Relaxed structures: CuPd(110) on Sc2O3(110) (bixbyite structure)

The metal film is strained to fit the substrate, and the learned potential PET-MAD placed it. DFT then relaxed the substrate's upper half and the film's two nearest planes, with the rest of the film rigid.

The substrate's slab alone (48 O and 32 Sc atoms), relaxed in r2SCAN+rVV10:
80
Lattice="-2.8328 8.0123 0 -8.4983 0 0 0 0 32.2469" pbc="T T F"
O -3.142 1.201 5.5
O -3.72 6.732 5.508
Sc -7.443 5.086 5.617
O -8.065 7.026 5.58
O -6.386 3.327 5.669
Sc -4.467 2.662 5.794
O -9.337 4.728 5.83
Sc -10.151 6.725 5.796
O -7.642 0.672 5.874
Sc -1.221 0.722 5.96
O -3.653 3.979 7
Sc -6.903 7.855 7.01
Sc -7.137 2.012 7.245
O -6.36 5.746 7.156
O -9.188 2.316 7.304
Sc -4.261 5.977 7.326
O -5.024 1.665 7.42
Sc -1.625 4.112 7.621
O -2.196 6.198 7.683
O -4.843 7.965 7.674
O -7.681 0.731 8.933
Sc -4.477 3.147 8.887
O -7.677 7.304 8.915
O -6.605 3.238 8.996
Sc -1.202 1.279 9.107
Sc -6.884 5.287 9.134
O -8.908 4.862 9.195
O -2.437 3.002 9.269
O -4.722 5.174 9.267
Sc -9.705 6.878 9.362
O -2.162 0.096 10.507
Sc -6.889 1.864 10.559
O -4.737 2.042 10.587
Sc -1.422 4.009 10.836
O -2.42 5.863 10.77
Sc -7.082 8.01 10.808
O -8.91 2.149 10.91
O -6.601 5.97 11.083
Sc -4.452 6.153 11.085
O -9.168 7.912 11.157
Sc -1.623 1.147 12.319
O -6.604 2.821 12.402
O -8.908 4.99 12.41
O -2.429 3.139 12.473
Sc -4.459 2.721 12.59
Sc -10.119 6.715 12.57
O -3.655 0.722 12.72
O -4.739 4.774 12.662
O -3.655 7.283 12.732
Sc -6.884 4.873 12.848
O -0.678 1.776 14.045
O -9.3 7.995 13.977
Sc -9.713 3.849 14.051
Sc -7.085 2.002 14.259
Sc -4.259 6.008 14.293
O -6.333 6.34 14.259
O -2.172 5.66 14.366
Sc -4.47 0.152 14.513
O -5.009 2.231 14.574
O -7.677 4.009 14.651
Sc -10.151 7.106 15.805
O -2.044 3.248 15.867
O -4.857 4.715 15.919
O -3.761 7.242 15.9
O -7.569 1.198 16.133
Sc -1.217 1.267 16.063
Sc -6.862 5.294 16.142
O -3.283 0.88 16.156
O -8.081 7.011 16.218
Sc -4.114 2.84 16.459
O -7.792 4.085 17.477
Sc -4.012 5.781 17.463
O -10.416 5.99 17.459
Sc -1.465 3.984 17.646
Sc -7.094 7.987 17.61
O -5.344 1.708 17.816
Sc -7.347 2.216 17.805
O -5.894 6.429 17.837
O -0.845 1.958 17.983
O -3.442 3.921 18.064

The strained film alone (24 Cu and 24 Pd atoms), relaxed in r2SCAN+rVV10:
48
Lattice="-2.8328 8.0123 0 -8.4983 0 0 0 0 32.2469" pbc="T T F"
Pd -6.438 0.645 20.065
Cu -8.799 1.314 20.068
Pd -2.661 1.981 20.065
Cu -5.022 2.649 20.068
Pd -7.382 3.316 20.065
Cu -9.743 3.985 20.068
Pd -3.605 4.652 20.065
Cu -5.966 5.32 20.068
Pd -8.327 5.987 20.065
Cu -10.687 6.656 20.068
Pd -4.55 7.322 20.065
Cu -6.91 7.991 20.068
Cu -2.19 0.645 22.237
Pd -4.551 1.313 22.25
Cu -6.911 1.981 22.237
Pd -9.272 2.648 22.25
Cu -3.134 3.316 22.237
Pd -5.495 3.984 22.25
Cu -7.855 4.651 22.237
Pd -10.216 5.319 22.25
Cu -4.078 5.987 22.237
Pd -6.439 6.655 22.25
Cu -8.8 7.322 22.237
Pd -11.16 7.99 22.25
Pd -6.439 0.645 24.43
Cu -8.8 1.313 24.43
Pd -2.662 1.981 24.43
Cu -5.023 2.648 24.43
Pd -7.383 3.316 24.43
Cu -9.744 3.984 24.43
Pd -3.606 4.651 24.43
Cu -5.967 5.319 24.43
Pd -8.328 5.987 24.43
Cu -10.688 6.654 24.43
Pd -4.55 7.322 24.43
Cu -6.911 7.99 24.43
Cu -2.19 0.645 26.527
Pd -4.55 1.313 26.527
Cu -6.911 1.981 26.527
Pd -9.272 2.648 26.527
Cu -3.134 3.316 26.527
Pd -5.495 3.984 26.527
Cu -7.855 4.651 26.527
Pd -10.216 5.319 26.527
Cu -4.078 5.987 26.527
Pd -6.439 6.655 26.527
Cu -8.8 7.322 26.527
Pd -11.16 7.99 26.527
